Relaxed surfaces of Sc4W4C7 (R3m)

Miller indices refer to the conventional cell with roughly a = 6.3 Å, c = 15.4 Å. A slab's termination, or an adsorbate's site, needn't be the most stable one. Unless it was free, the lattice is the bulk crystal's, which may come from another functional.

A (01-12) slab (14 C, 8 Sc and 8 W atoms), relaxed in RPBE with the first 15 atoms held:
30
Lattice="6.3544 0 0 0 6.3493 0 0 0 21.7575" pbc="T T F"
W 3.227 0 9.628
C 4.776 1.5 9.689
Sc 3.172 3.175 9.74
C 4.776 4.85 9.689
W 0.102 0 9.816
C 1.604 1.503 9.815
Sc 6.344 3.175 9.777
C 1.604 4.846 9.815
C 0.103 0 11.941
Sc 4.786 1.616 11.983
W 1.534 1.694 12.025
C 0.026 3.175 12.006
W 1.534 4.655 12.025
Sc 4.786 4.733 11.983
C 3.102 3.175 12.059
C 3.482 3.175 7.309
C 3.254 0 7.431
C 6.251 0 7.423
Sc 1.638 1.534 7.499
Sc 1.638 4.816 7.499
W 4.695 1.477 7.692
W 4.695 4.872 7.692
W 0.013 3.175 14.072
W 3.258 3.175 14.073
Sc 6.341 0 14.228
C 1.554 1.692 14.265
C 4.723 1.703 14.343
C 4.723 4.647 14.343
C 1.554 4.658 14.265
Sc 3.128 0 14.373

A (01-12) slab (14 C, 8 Sc and 8 W atoms), relaxed in RPBE with the first 15 atoms held:
30
Lattice="6.3544 0 0 0 6.3493 0 0 0 21.7575" pbc="T T F"
C 3.482 3.175 6.059
C 3.254 0 6.181
C 6.251 0 6.173
Sc 1.638 1.534 6.249
Sc 1.638 4.816 6.249
W 4.695 1.477 6.442
W 4.695 4.872 6.442
W 3.227 0 8.378
C 4.776 1.5 8.439
C 4.776 4.85 8.439
Sc 3.172 3.175 8.49
Sc 6.344 3.175 8.527
W 0.102 0 8.566
C 1.604 1.503 8.565
C 1.604 4.846 8.565
C 0.088 0 10.736
W 1.561 1.585 10.708
Sc 4.791 1.564 10.686
W 1.561 4.765 10.708
Sc 4.791 4.785 10.686
C 0.066 3.175 10.753
C 3.135 3.175 10.792
W 0.032 3.175 12.779
W 3.25 3.175 12.775
Sc 6.336 0 12.996
C 1.559 1.7 13.001
C 1.559 4.649 13.001
Sc 3.135 0 13.112
C 4.732 1.705 13.063
C 4.732 4.645 13.063

A (01-12) slab (14 C, 8 Sc and 8 W atoms), relaxed in RPBE with the first 15 atoms held:
30
Lattice="6.3544 0 0 0 6.3493 0 0 0 21.7575" pbc="T T F"
Sc 3.128 0 6.134
C 1.554 1.692 6.243
C 4.723 1.703 6.164
C 4.723 4.647 6.164
C 1.554 4.658 6.243
Sc 6.341 0 6.28
W 0.013 3.175 6.436
W 3.258 3.175 6.435
C 3.102 3.175 8.449
Sc 4.786 1.616 8.525
W 1.534 1.694 8.483
C 0.026 3.175 8.501
W 1.534 4.655 8.483
Sc 4.786 4.733 8.525
C 0.103 0 8.566
W 0.17 0 10.653
C 1.587 1.531 10.726
Sc 0.018 3.175 10.726
Sc 3.143 3.175 10.709
C 1.587 4.819 10.726
W 3.104 0 10.773
C 4.775 1.503 10.795
C 4.775 4.846 10.795
W 4.692 1.473 12.755
W 4.692 4.877 12.755
C 3.254 0 12.99
Sc 1.636 1.535 13.007
Sc 1.636 4.814 13.007
C 6.256 0 13.061
C 3.496 3.175 13.165

A (01-12) slab with H added as an adsorbate (14 C, 1 H, 8 Sc and 8 W atoms), relaxed in RPBE with the first 15 atoms held:
31
Lattice="0 6.3493 0 -6.3544 0 0 0 0 21.7575" pbc="T T F"
Sc -3.227 0 6.134
C -4.801 1.692 6.243
C -1.632 1.703 6.164
C -1.632 4.647 6.164
C -4.801 4.658 6.243
Sc -0.014 0 6.28
W -6.342 3.175 6.436
W -3.097 3.175 6.435
C -3.252 3.175 8.449
Sc -1.568 1.616 8.525
W -4.821 1.694 8.483
C -6.329 3.175 8.501
W -4.821 4.655 8.483
Sc -1.568 4.733 8.525
C -6.252 0 8.566
W -6.198 0 10.637
C -4.767 1.525 10.722
Sc -6.335 3.175 10.715
Sc -3.218 3.175 10.703
C -4.767 4.825 10.722
W -3.216 0 10.795
C -1.572 1.511 10.802
C -1.572 4.838 10.802
W -1.676 1.465 12.773
W -1.676 4.884 12.773
C -3.117 0 13.019
Sc -4.698 1.52 12.999
H -0.198 3.175 12.974
Sc -4.698 4.83 12.999
C -0.116 0 13.094
C -2.933 3.175 13.17

A (01-12) slab with H added as an adsorbate (14 C, 1 H, 8 Sc and 8 W atoms), relaxed in RPBE with the first 15 atoms held:
31
Lattice="0 6.3493 0 -6.3544 0 0 0 0 21.7575" pbc="T T F"
C -2.872 3.175 6.059
C -3.1 0 6.181
C -0.103 0 6.173
Sc -4.716 1.534 6.249
Sc -4.716 4.816 6.249
W -1.659 1.477 6.442
W -1.659 4.872 6.442
W -3.128 0 8.378
C -1.579 1.5 8.439
C -1.579 4.85 8.439
Sc -3.183 3.175 8.49
Sc -0.011 3.175 8.527
W -6.253 0 8.566
C -4.75 1.503 8.565
C -4.75 4.846 8.565
C -6.291 0.009 10.721
W -4.808 1.578 10.696
Sc -1.579 1.578 10.708
C -6.306 3.175 10.742
W -4.809 4.759 10.714
Sc -1.567 4.785 10.671
C -3.234 3.181 10.771
W -6.294 3.213 12.764
W -3.199 3.272 12.753
Sc -3.255 0.026 13.05
C -4.8 1.739 13.032
C -4.79 4.67 13.032
Sc -0.007 6.343 12.962
C -1.642 4.647 13.067
C -1.615 1.713 13.166
H -1.628 1.392 14.248
